Relaxed structures from a DFT study of Zr on In's site at the coherent twin boundary on (111) in InP (F-43m); a rotation twin

They can include metastable forms, forms that only their symmetry keeps from distorting, and reference structures, such as a clean host or a free molecule. Many lattices were held, and may come from another functional. Learned potentials proposed many of the starting structures, and made any amorphous part.

A periodic cell with the fault and a point defect at one site (119 In, 120 P and 1 Zr atoms, charge +1), relaxed in r2SCAN:
240
Lattice="12.6145 -7.283 0 0 14.566 0 0 0 34.3467" pbc="T T T"
In 6.312 -3.644 0
In 10.515 -3.614 0.005
In 4.226 -0.016 0.006
In 8.409 0 -0.001
In 6.301 3.639 0
In 10.486 3.632 0.006
In 2.098 3.669 0.005
In -0.001 7.29 -0.001
In 4.204 7.283 -0.001
In 8.387 7.267 0.006
In 2.127 10.914 0.006
P 0.001 0.002 2.529
P 6.305 -3.638 2.569
P 10.507 -3.64 2.572
P 4.209 0.006 2.572
P 8.41 0.001 2.569
P 2.109 3.643 2.572
P 6.311 3.645 2.569
P 10.516 3.638 2.572
P 0.001 7.28 2.569
P 4.206 7.284 2.569
P 8.407 7.29 2.572
P 2.1 10.92 2.572
In 8.402 -4.849 3.44
In 2.126 -1.226 3.438
In 6.313 -1.214 3.437
In 10.512 -1.208 3.437
In 4.214 2.434 3.44
In 8.408 2.426 3.437
In 0.001 2.456 3.438
In 2.105 6.075 3.437
In 6.304 6.069 3.437
In 10.49 6.057 3.438
In 0.001 9.702 3.44
In 4.209 9.709 3.437
P 8.409 -4.852 6.005
P 2.1 -1.209 6
P 6.309 -1.21 6.003
P 10.513 -1.214 6.003
P 0.002 2.424 6
P 4.21 2.431 6.005
P 8.414 2.429 6.003
P 2.106 6.069 6.003
P 6.31 6.073 6.003
P 10.519 6.074 6
P 0.002 9.709 6.005
P 4.205 9.712 6.003
In 10.51 -6.065 6.871
In 4.208 -2.426 6.868
In 8.41 -2.424 6.873
In 2.109 1.218 6.871
In 6.312 1.216 6.873
In 10.514 1.214 6.873
In 0.002 4.858 6.868
In 4.209 4.858 6.873
In 8.411 4.857 6.868
In 2.105 8.496 6.873
In 6.308 8.499 6.873
In 0.002 12.135 6.871
P 10.515 -6.068 9.445
P 4.206 -2.425 9.443
P 8.412 -2.426 9.447
P 2.105 1.215 9.445
P 6.31 1.216 9.447
P 10.515 1.215 9.447
P 0.003 4.855 9.443
P 4.208 4.857 9.447
P 8.414 4.858 9.443
P 2.105 8.497 9.447
P 6.31 8.499 9.447
P 0.003 12.14 9.445
In 8.412 -4.854 10.306
In 2.105 -1.212 10.306
In 6.309 -1.212 10.305
In 10.515 -1.214 10.305
In 0.003 2.428 10.306
In 4.208 2.429 10.306
In 8.413 2.43 10.305
In 2.105 6.069 10.305
In 6.311 6.071 10.305
In 10.515 6.071 10.306
In 0.003 9.712 10.306
In 4.207 9.713 10.305
P 8.412 -4.855 12.876
P 2.105 -1.213 12.876
P 6.309 -1.214 12.876
P 10.515 -1.213 12.876
P 0.002 2.428 12.876
P 4.207 2.428 12.876
P 8.412 2.429 12.876
P 2.104 6.07 12.876
P 6.31 6.069 12.876
P 10.514 6.07 12.876
P 0.002 9.712 12.876
P 4.207 9.712 12.876
In 6.31 -3.641 13.735
In 10.514 -3.641 13.735
In 0.002 0 13.735
In 4.207 0 13.735
In 8.412 0 13.733
In 2.104 3.642 13.735
In 6.309 3.642 13.735
In 10.514 3.642 13.735
In 0.002 7.284 13.735
In 4.207 7.283 13.733
In 8.412 7.283 13.735
In 2.105 10.925 13.735
P 6.308 -3.642 16.308
P 10.513 -3.642 16.308
P 0.001 0 16.308
P 4.206 0 16.308
P 8.411 0 16.307
P 2.103 3.641 16.308
P 6.308 3.641 16.308
P 10.513 3.641 16.308
P 0.001 7.283 16.308
P 4.206 7.282 16.307
P 8.411 7.283 16.308
P 2.103 10.924 16.308
In 10.513 -6.07 17.165
In 4.206 -2.428 17.164
In 8.411 -2.428 17.164
In 2.103 1.213 17.164
In 6.308 1.213 17.165
In 10.513 1.213 17.164
In 0.001 4.855 17.164
In 4.205 4.855 17.165
In 8.41 4.855 17.164
In 2.103 8.496 17.164
In 6.308 8.496 17.164
In 0.001 12.138 17.164
P 8.409 -2.429 19.741
P 2.102 1.213 19.741
P 6.307 1.212 19.741
P 10.511 1.213 19.741
P -0.001 4.854 19.741
P 4.204 4.854 19.741
P 8.409 4.854 19.74
P 2.102 8.496 19.741
P 6.306 8.495 19.741
P 10.512 8.496 19.741
P -0.001 12.137 19.741
P 4.204 12.137 19.74
In 6.306 -1.216 20.594
In 10.512 -1.215 20.594
In -0.001 2.426 20.594
In 4.204 2.426 20.593
In 8.409 2.427 20.594
In 2.101 6.068 20.594
In 6.307 6.068 20.594
In 10.511 6.068 20.594
In -0.001 9.709 20.593
In 4.204 9.71 20.594
In 8.409 9.709 20.593
In 2.102 13.351 20.594
P 12.613 -4.857 23.172
P 6.305 -1.216 23.172
P 10.511 -1.215 23.172
P 4.202 2.426 23.171
P 8.407 2.426 23.172
P 12.613 2.427 23.171
P 2.1 6.068 23.172
P 6.305 6.067 23.172
P 10.51 6.067 23.172
P 4.203 9.709 23.172
P 8.408 9.709 23.171
P 2.1 13.35 23.172
In 10.51 -3.643 24.027
In 4.203 -0.002 24.027
In 8.407 -0.002 24.026
In 12.612 0 24.028
In 2.1 3.64 24.027
In 6.304 3.639 24.029
In 10.51 3.639 24.027
In 4.203 7.281 24.026
In 8.407 7.281 24.027
In 12.612 7.281 24.027
In 2.1 10.922 24.027
In 6.306 10.922 24.029
P 10.51 -3.641 26.615
P 4.204 -0.002 26.615
P 8.408 -0.001 26.612
P 12.612 0.003 26.616
P 2.1 3.642 26.615
P 6.302 3.638 26.616
P 10.508 3.64 26.615
P 4.203 7.282 26.612
P 8.406 7.281 26.615
P 12.612 7.282 26.615
P 2.102 10.923 26.615
P 6.309 10.921 26.616
In 12.613 -4.855 27.458
In 6.308 -1.216 27.462
In 10.51 -1.212 27.462
In 4.199 2.424 27.464
In 8.405 2.425 27.462
In 12.613 2.431 27.464
In 2.1 6.071 27.462
In 6.303 6.067 27.462
In 10.509 6.067 27.458
In 4.205 9.708 27.462
In 8.411 9.707 27.464
In 2.102 13.351 27.458
P 12.613 -4.849 30.044
P 6.309 -1.217 30.043
P 10.511 -1.21 30.043
P 8.404 2.425 30.043
P 2.1 6.073 30.043
P 6.301 6.066 30.042
P 10.504 6.065 30.044
P 4.207 9.708 30.043
P 2.106 13.348 30.044
P 4.202 2.427 30.05
P 12.613 2.428 30.05
P 8.409 9.71 30.05
In 10.514 -6.071 30.873
In 8.413 -2.425 30.897
In 12.613 -2.418 30.893
In 2.098 1.212 30.874
In 6.305 1.207 30.897
In 10.505 1.217 30.897
In 8.399 4.85 30.893
In 4.198 4.858 30.897
In 12.613 4.858 30.874
In 2.106 8.5 30.897
In 6.306 8.49 30.897
In 4.212 12.133 30.893
P 10.539 -6.085 33.492
P 4.21 -2.43 33.473
P 8.41 -2.429 33.476
P 2.074 1.198 33.493
P 6.304 1.214 33.476
P 10.512 1.217 33.476
P -0.001 4.862 33.473
P 4.203 4.854 33.476
P 8.403 4.853 33.473
P 2.101 8.499 33.476
P 6.309 8.497 33.476
P -0.001 12.171 33.493
Zr -0.001 0.001 34.337
